Relaxed surfaces of MnIr3 (R-3m)

Miller indices refer to the conventional cell with roughly a = 2.7 Å, c = 26.2 Å. A slab's termination, or an adsorbate's site, needn't be the most stable one. Unless it was free, the lattice is the bulk crystal's, which may come from another functional.

A (0001) slab (24 Ir and 8 Mn atoms), relaxed in r2SCAN with the first 16 atoms held:
32
Lattice="4.7245 0 0 0.0001 5.4409 0 0 0 29.4677" pbc="T T F"
Ir 1.538 0.016 11.373
Ir 3.896 1.354 11.369
Ir 1.538 2.736 11.373
Ir 3.896 4.074 11.369
Ir 2.325 1.358 13.614
Ir 4.687 2.719 13.614
Ir 2.325 4.079 13.614
Ir 4.687 5.439 13.614
Ir 0.754 1.363 15.858
Ir 3.112 2.701 15.854
Ir 0.754 4.084 15.858
Ir 3.112 5.421 15.854
Mn 1.55 0.05 17.961
Mn 3.912 1.308 17.96
Mn 1.55 2.771 17.961
Mn 3.912 4.028 17.96
Ir 4.656 0.02 7.245
Ir 2.288 1.338 7.241
Ir 4.656 2.74 7.245
Ir 2.288 4.058 7.241
Mn 0.726 1.414 9.261
Mn 3.088 2.664 9.258
Mn 0.726 4.135 9.261
Mn 3.088 5.384 9.258
Ir 2.35 1.372 20.056
Ir 4.711 2.714 20.054
Ir 2.35 4.093 20.056
Ir 4.711 5.434 20.054
Ir 3.139 0.005 22.258
Ir 0.776 1.359 22.26
Ir 3.139 2.725 22.258
Ir 0.776 4.079 22.26

A (10-14) slab (60 Ir and 20 Mn atoms), relaxed in r2SCAN:
80
Lattice="5.4409 0 0 2.723 18.5114 0 0 0 23.2545" pbc="T T F"
Mn 2.682 3.235 6.966
Mn 5.403 3.235 6.966
Mn 2.754 12.491 6.962
Mn 5.474 12.491 6.962
Ir 1.365 0.922 7.258
Ir 4.086 0.922 7.258
Ir 1.356 5.562 7.282
Ir 4.077 5.562 7.282
Ir 2.722 7.879 7.262
Ir 5.443 7.879 7.262
Ir 4.08 10.177 7.254
Ir 6.801 10.177 7.254
Ir 4.098 14.811 7.281
Ir 6.818 14.811 7.281
Ir 2.731 17.135 7.268
Ir 5.451 17.135 7.268
Mn 1.396 4.022 9.336
Mn 4.117 4.022 9.336
Mn 4.047 13.274 9.336
Mn 6.768 13.274 9.336
Ir 2.73 1.809 9.368
Ir 5.45 1.809 9.368
Ir 1.359 8.651 9.439
Ir 4.08 8.651 9.439
Ir 2.705 11.058 9.363
Ir 5.425 11.058 9.363
Ir 4.085 17.907 9.44
Ir 6.805 17.907 9.44
Ir 2.733 6.25 9.478
Ir 5.453 6.25 9.478
Ir 2.72 15.497 9.472
Ir 5.441 15.497 9.472
Ir 2.72 0.234 11.627
Ir 5.441 0.234 11.627
Ir 1.344 2.612 11.592
Ir 4.064 2.612 11.592
Mn 2.669 4.862 11.626
Mn 5.389 4.862 11.626
Ir 2.721 9.489 11.627
Ir 5.442 9.489 11.627
Ir 4.091 11.871 11.588
Ir 6.812 11.871 11.588
Mn 2.774 14.117 11.628
Mn 5.495 14.117 11.628
Ir 1.351 7.107 11.667
Ir 4.072 7.107 11.667
Ir 4.099 16.367 11.663
Ir 6.82 16.367 11.663
Ir 1.358 1.072 13.814
Ir 4.079 1.072 13.814
Ir 2.723 3.481 13.782
Ir 5.443 3.481 13.782
Ir 4.084 10.327 13.815
Ir 6.804 10.327 13.815
Ir 2.71 12.729 13.777
Ir 5.431 12.729 13.777
Mn 1.396 5.704 13.918
Mn 4.116 5.704 13.918
Ir 2.738 7.92 13.892
Ir 5.459 7.92 13.892
Mn 4.047 14.957 13.918
Mn 6.767 14.957 13.918
Ir 2.713 17.17 13.887
Ir 5.433 17.17 13.887
Ir 2.712 1.844 15.986
Ir 5.433 1.844 15.986
Ir 1.345 4.167 15.974
Ir 4.066 4.167 15.974
Ir 1.363 8.802 16.001
Ir 4.083 8.802 16.001
Ir 2.721 11.1 15.993
Ir 5.441 11.1 15.993
Ir 4.087 13.416 15.973
Ir 6.807 13.416 15.973
Ir 4.078 18.056 15.996
Ir 6.798 18.056 15.996
Mn 2.689 6.488 16.293
Mn 5.41 6.488 16.293
Mn 2.761 15.743 16.289
Mn 5.481 15.743 16.289

A (10-17) slab (72 Ir and 24 Mn atoms), relaxed in r2SCAN:
96
Lattice="5.4409 0 0 2.7231 20.6153 0 0 0 26.2749" pbc="T T F"
Ir 4.086 10.773 7.313
Ir 6.806 10.773 7.313
Ir 2.727 8.575 7.776
Ir 5.448 8.575 7.776
Ir 4.101 18.803 7.828
Ir 6.821 18.803 7.828
Mn 2.759 16.594 7.949
Mn 5.48 16.594 7.949
Mn 1.383 6.26 7.951
Mn 4.103 6.26 7.951
Ir 4.082 14.421 8.677
Ir 6.803 14.421 8.677
Ir 2.718 4.101 8.755
Ir 5.438 4.101 8.755
Ir 2.725 12.191 9.053
Ir 5.446 12.191 9.053
Ir 1.359 1.888 9.267
Ir 4.079 1.888 9.267
Ir 2.725 20.194 9.633
Ir 5.445 20.194 9.633
Ir 1.355 9.745 9.76
Ir 4.076 9.745 9.76
Mn 2.687 7.549 10.134
Mn 5.407 7.549 10.134
Mn 4.031 17.902 10.093
Mn 6.752 17.902 10.093
Ir 1.345 5.408 10.63
Ir 4.066 5.408 10.63
Ir 2.703 15.717 10.567
Ir 5.423 15.717 10.567
Ir 4.089 13.352 11.124
Ir 6.81 13.352 11.124
Ir 2.722 3.071 11.224
Ir 5.442 3.071 11.224
Ir 2.739 11.05 11.671
Ir 5.459 11.05 11.671
Ir 1.387 0.75 11.756
Ir 4.107 0.75 11.756
Mn 2.768 19.196 12.093
Mn 5.488 19.196 12.093
Mn 1.417 8.851 12.157
Mn 4.138 8.851 12.157
Ir 4.084 16.988 12.543
Ir 6.804 16.988 12.543
Ir 2.732 6.646 12.632
Ir 5.452 6.646 12.632
Ir 2.722 14.682 13.099
Ir 5.442 14.682 13.099
Ir 1.36 4.352 13.176
Ir 4.08 4.352 13.176
Ir 4.07 12.388 13.643
Ir 6.791 12.388 13.643
Ir 2.718 2.046 13.732
Ir 5.439 2.046 13.732
Mn 2.665 10.182 14.118
Mn 5.385 10.182 14.118
Mn 4.037 20.453 14.182
Mn 6.757 20.453 14.182
Ir 2.695 18.283 14.519
Ir 5.415 18.283 14.519
Ir 1.343 7.984 14.604
Ir 4.063 7.984 14.604
Ir 4.08 15.962 15.05
Ir 6.801 15.962 15.05
Ir 2.713 5.682 15.151
Ir 5.434 5.682 15.151
Ir 2.736 13.626 15.645
Ir 5.457 13.626 15.645
Ir 1.379 3.317 15.708
Ir 4.1 3.317 15.708
Mn 4.115 11.485 16.141
Mn 6.836 11.485 16.141
Mn 2.771 1.131 16.182
Mn 5.491 1.131 16.182
Ir 2.726 9.289 16.515
Ir 5.447 9.289 16.515
Ir 4.08 19.455 16.642
Ir 6.801 19.455 16.642
Ir 2.723 17.145 17.008
Ir 5.443 17.145 17.008
Ir 1.356 6.843 17.222
Ir 4.077 6.843 17.222
Ir 4.084 14.933 17.519
Ir 6.805 14.933 17.519
Ir 2.72 4.613 17.598
Ir 5.44 4.613 17.598
Mn 1.322 2.44 18.326
Mn 4.043 2.44 18.326
Mn 2.699 12.774 18.323
Mn 5.419 12.774 18.323
Ir 2.701 0.23 18.447
Ir 5.422 0.23 18.447
Ir 4.075 10.459 18.499
Ir 6.795 10.459 18.499
Ir 2.716 8.26 18.962
Ir 5.437 8.26 18.962
